Relaxed structures from a DFT study of C on O's site next to Sn on Si's site in SiO2 (P3221)

They can include metastable forms, forms that only their symmetry keeps from distorting, and reference structures, such as a clean host or a free molecule. Many lattices were held, and may come from another functional. Learned potentials proposed many of the starting structures, and made any amorphous part.

A supercell with the defect (1 C, 95 O, 47 Si and 1 Sn atoms, charge -1, net moment 1 μB), relaxed in HSE06:
144
Lattice="-12.2981 4.2602 0 -2.4596 -12.7805 0 7.3788 4.2602 10.8321" pbc="T T T"
Si -8.46 -6.283 0.023
Si -11.038 -2.066 0.002
Sn -13.492 -6.236 0.127
Si -1.19 -1.984 0.053
O -6.973 -6.022 0.59
O -2.176 -6.014 0.608
O -11.608 -5.894 0.556
O -7.122 2.529 0.624
O -4.605 -10.257 0.659
O -9.601 -1.768 0.668
O -4.665 -1.769 0.681
O -12.034 2.484 0.689
O -7.126 -2.493 1.135
O -9.567 1.748 1.116
O -4.656 1.82 1.104
O -4.576 -6.759 1.197
O -12.039 -2.571 1.16
O -2.211 -2.446 1.217
O -9.324 -6.805 1.284
C -2.077 -11.484 1.647
Si -1.204 -6.565 1.775
Si -10.836 -6.517 1.805
Si -6.048 -6.54 1.807
Si -8.565 -2.242 1.808
Si -10.998 1.98 1.813
Si -6.101 2.029 1.765
Si -3.719 -10.853 1.915
Si -3.683 -2.294 1.85
O -11.472 -7.884 2.39
O -6.591 -7.919 2.432
O -1.756 -7.945 2.404
O -4.165 -3.719 2.433
O -11.504 0.571 2.42
O -6.595 0.636 2.408
O -9.039 -3.626 2.472
O -2.183 0.713 2.471
O -1.095 -5.446 2.941
O -6.027 3.128 2.942
O -3.693 -9.659 3.046
O -10.815 -5.468 3.047
O -6.033 -5.441 2.991
O 1.423 -1.214 3.005
O -8.466 -1.111 2.953
O -3.706 -1.269 3.097
Si -10.007 4.306 3.518
Si -2.67 -8.556 3.597
Si -7.523 -8.543 3.594
Si -9.926 -4.28 3.648
Si -5.092 -4.3 3.625
Si -0.147 -4.306 3.575
Si -7.505 0.017 3.59
Si -2.821 -0.061 3.7
O -3.535 -7.361 4.24
O -1.06 -3.146 4.215
O -8.436 -7.406 4.273
O -10.874 -3.157 4.301
O -6.01 -3.14 4.254
O 1.407 1.126 4.314
O -8.418 1.158 4.257
O -3.758 0.955 4.523
O -1.695 -9.151 4.743
O 0.78 -4.922 4.742
O -6.552 -0.628 4.718
O -1.688 -0.645 4.694
O -4.121 3.569 4.721
O -9.027 3.694 4.67
O -8.952 -4.868 4.791
O -4.178 -4.908 4.807
Si -8.509 -6.28 5.422
Si -3.632 -6.289 5.43
Si 1.309 -6.275 5.432
Si -6.071 -2.003 5.403
Si -1.141 -2.006 5.354
Si -8.525 2.342 5.35
Si 1.297 2.27 5.424
Si -3.677 2.231 5.499
O 0.299 -1.73 6.016
O -7.073 2.655 5.986
O -7.057 -6.083 6.077
O -2.188 -6.018 6.085
O -4.628 -1.798 6.083
O -9.569 -1.723 6.124
O -2.193 2.447 6.082
O 2.733 2.556 6.101
O -7.113 -2.465 6.536
O -2.138 -2.513 6.51
O 2.768 -2.41 6.521
O -4.624 -6.878 6.561
O 0.278 -6.778 6.562
O 0.284 1.782 6.584
O -7.095 6.041 6.561
O -4.662 1.923 6.731
Si -6.064 -6.604 7.231
Si -1.161 -6.512 7.225
Si -3.579 -2.318 7.197
Si 1.314 -2.206 7.177
Si -1.168 1.988 7.241
Si 3.76 2.033 7.227
Si -6.18 2.118 7.214
Si -8.527 -2.227 7.256
O -6.795 0.724 7.704
O -4.007 -3.759 7.778
O 0.797 -3.589 7.825
O -1.676 -7.889 7.879
O -9.029 -3.622 7.886
O -1.65 0.606 7.908
O 3.252 0.654 7.883
O -4.19 4.833 7.899
O 1.37 -1.092 8.345
O -5.936 -5.481 8.363
O -1.045 -5.381 8.366
O 3.85 -5.39 8.433
O -3.474 -1.211 8.367
O -1.1 3.132 8.382
O 3.859 3.141 8.394
O -6.173 3.183 8.428
Si -5.04 -4.263 8.928
Si 2.331 -8.499 9.042
Si -0.105 -4.236 8.998
Si 2.296 0.035 9.026
Si -7.578 0.119 8.985
Si -0.169 4.277 9.025
Si -2.583 -0.061 9.053
Si -5.144 4.248 9.065
O -5.981 -3.053 9.326
O 3.71 -3.025 9.593
O 1.354 1.185 9.647
O -1.103 5.433 9.641
O 1.388 -7.362 9.673
O -1.053 -3.128 9.678
O -3.529 1.078 9.683
O -6.035 5.406 9.737
O 0.853 -4.852 10.135
O -6.525 -0.261 10.113
O -4.174 -4.843 10.176
O -1.632 -0.653 10.214
O 3.189 -0.571 10.227
O -4.211 3.56 10.183
O 0.757 3.666 10.199
O 5.703 3.652 10.212
Si 1.335 -6.228 10.825
Si 3.732 -1.973 10.816
Si 1.272 2.277 10.83
Si -1.194 6.553 10.804
